Relaxed structures: GaAs0.4375Sb0.5625/InAs0.9375Sb0.0625 on GaSb(110)

Each layer is strained to the substrate's lattice, and an alloy is one quasirandom cell.

A superlattice of the two layers (As44Ga32In32Sb20), relaxed in r2SCAN:
128
Lattice="8.6394 0 0 0 12.218 0 0 0 33.7799" pbc="T T T"
Ga 4.319 12.116 0.954
Ga 0.007 12.199 1.048
As 2.138 4.725 1.095
Sb 6.498 4.716 1.058
Ga 0.106 6.203 1.07
Ga 4.211 6.172 1.101
As 2.148 10.774 1.086
As 6.495 10.765 1.086
As 0.042 1.569 2.993
Sb 4.296 1.585 2.979
Ga 2.071 3.106 2.974
As 0.027 7.801 2.994
As 4.289 7.798 3
Ga 6.477 9.171 2.998
Ga 6.589 2.992 3.05
Ga 2.157 9.254 3.073
Ga 0.111 0.076 4.994
Ga 0.001 6.314 4.987
Ga 4.319 6.289 4.975
Sb 2.143 4.725 5.079
Sb 6.498 4.711 5.065
As 2.141 10.777 5.086
Sb 6.491 10.787 5.105
Ga 4.201 12.211 5.067
Sb 0.031 1.605 7.182
Sb 4.281 1.587 7.189
Ga 6.474 3.129 7.187
Sb 0.029 7.795 7.185
Sb 4.29 7.794 7.183
Ga 2.143 9.408 7.185
Ga 2.156 3.238 7.291
Ga 6.494 9.31 7.297
As 2.14 4.712 9.295
Sb 6.493 4.7 9.31
Ga 0.104 6.203 9.309
Ga 4.21 6.187 9.32
As 2.148 10.776 9.275
As 6.491 10.763 9.288
Ga 4.319 12.121 9.251
Ga 0.004 12.203 9.307
As 0.042 1.571 11.242
Ga 2.071 3.106 11.202
As 0.027 7.79 11.231
As 4.285 7.787 11.228
Ga 6.476 9.148 11.191
Sb 4.29 1.583 11.271
Ga 6.585 2.989 11.33
Ga 2.155 9.246 11.276
Ga 0.105 0.07 13.226
Ga -0.001 6.315 13.221
Ga 4.319 6.277 13.193
Sb 2.139 4.732 13.306
Sb 6.5 4.723 13.342
As 2.138 10.77 13.311
Sb 6.493 10.785 13.295
Ga 4.206 12.198 13.343
Sb 0.014 1.621 15.383
Sb 4.303 1.615 15.428
Sb 0.009 7.791 15.404
Sb 4.308 7.794 15.367
Ga 2.148 9.356 15.387
Ga 2.157 3.172 15.471
Ga 6.478 3.155 15.487
Ga 6.486 9.301 15.473
As 2.163 4.49 17.534
As 2.163 10.608 17.524
As 6.476 10.61 17.542
As 6.475 4.484 17.558
In 0.01 6.005 17.587
In 4.308 6.022 17.57
In 0.005 12.134 17.63
In 4.314 12.14 17.666
In 6.48 8.972 19.609
In 2.16 3.002 19.715
In 6.479 2.974 19.741
As 4.299 7.503 19.745
In 2.159 9.062 19.689
As 0.016 1.472 19.761
As 4.303 1.475 19.789
As 0.021 7.501 19.75
As 2.159 4.492 21.907
As 6.481 4.494 21.906
In 0.001 6.017 21.938
In 4.319 6.017 21.935
As 2.159 10.585 21.876
Sb 6.48 10.587 21.873
In 0.089 12.203 21.933
In 4.23 12.199 21.947
As 0.016 1.455 24.115
As 4.306 1.458 24.117
In 2.16 2.987 24.086
In 6.481 2.962 24.061
As 0.02 7.523 24.108
As 4.301 7.522 24.108
In 6.481 9.001 24.148
In 2.16 9.078 24.06
As 2.16 4.49 26.242
As 6.482 4.494 26.214
As 2.16 10.587 26.235
As 6.482 10.593 26.241
In 0.014 5.998 26.256
In 4.307 5.997 26.26
In 0.007 12.121 26.262
In 4.316 12.116 26.252
In 6.482 8.993 28.328
As 0.012 1.459 28.408
As 4.31 1.466 28.38
In 2.16 2.987 28.394
In 6.483 2.975 28.368
As 0.017 7.505 28.419
As 4.305 7.507 28.423
In 2.16 9.059 28.396
As 6.478 4.478 30.535
As 2.165 4.478 30.584
In 0.003 6.007 30.609
In 4.319 6.021 30.622
As 2.164 10.594 30.551
Sb 6.475 10.591 30.592
In 0.093 12.205 30.597
In 4.226 12.215 30.556
In 6.476 2.925 32.671
As 0.035 1.43 32.814
As 4.282 1.417 32.772
In 2.161 3.038 32.804
As 0.042 7.533 32.789
As 4.281 7.528 32.821
In 2.156 9.138 32.759
In 6.486 9.011 32.878
